Relaxed structures from a DFT study of the gas-phase reaction Ti(N(CH3)2)4 + cyclo[CH2SiH2CH2SiH2] → Ti(CH2SiH2CH2SiH2N(CH3)2)(N(CH3)2)3; second reactant: a molecular model of a carbosilane ring of two Si, surface modeled: a low-k organosilicate

They can include metastable forms and fragments. Learned potentials proposed many of the starting structures.

A free molecule (10 C, 32 H, 4 N, 2 Si and 1 Ti atoms, singlet), relaxed in ωB97X-D3(BJ):
49
pbc="F F F"
Ti -1.065 0.48 1.038
C -0.033 -1.296 0.542
H -0.259 -2.087 1.278
H 1.032 -1.027 0.657
Si -0.329 -1.927 -1.165
H -0.414 -0.822 -2.166
H -1.653 -2.62 -1.22
C 0.985 -3.134 -1.76
H 0.898 -4.073 -1.189
H 0.822 -3.385 -2.821
Si 2.696 -2.461 -1.492
H 3.699 -3.312 -2.211
H 3.065 -2.477 -0.051
N 2.768 -0.806 -1.994
C 2.446 -0.5 -3.376
H 2.056 0.53 -3.467
H 3.325 -0.586 -4.046
H 1.664 -1.178 -3.749
C 3.769 0.081 -1.433
H 3.946 -0.164 -0.375
H 3.425 1.131 -1.483
H 4.74 0.027 -1.965
C -3.699 0.214 2.519
H -4.091 -0.769 2.847
H -3.115 0.646 3.346
H -4.569 0.875 2.34
N -2.878 0.094 1.336
C -3.578 -0.452 0.189
H -4.45 0.172 -0.089
H -3.938 -1.481 0.375
H -2.912 -0.498 -0.69
C -1.773 2.263 -1.324
H -2.807 2.089 -0.992
H -1.659 1.84 -2.342
H -1.621 3.357 -1.398
N -0.843 1.665 -0.396
C 0.551 1.865 -0.747
H 1.211 1.371 -0.014
H 0.788 1.43 -1.735
H 0.816 2.94 -0.763
C -0.252 0.238 3.713
H 0.779 -0.051 3.994
H -0.792 -0.689 3.453
H -0.742 0.668 4.609
N -0.267 1.164 2.596
C 0.424 2.407 2.853
H -0.033 2.956 3.699
H 1.49 2.238 3.105
H 0.377 3.056 1.966
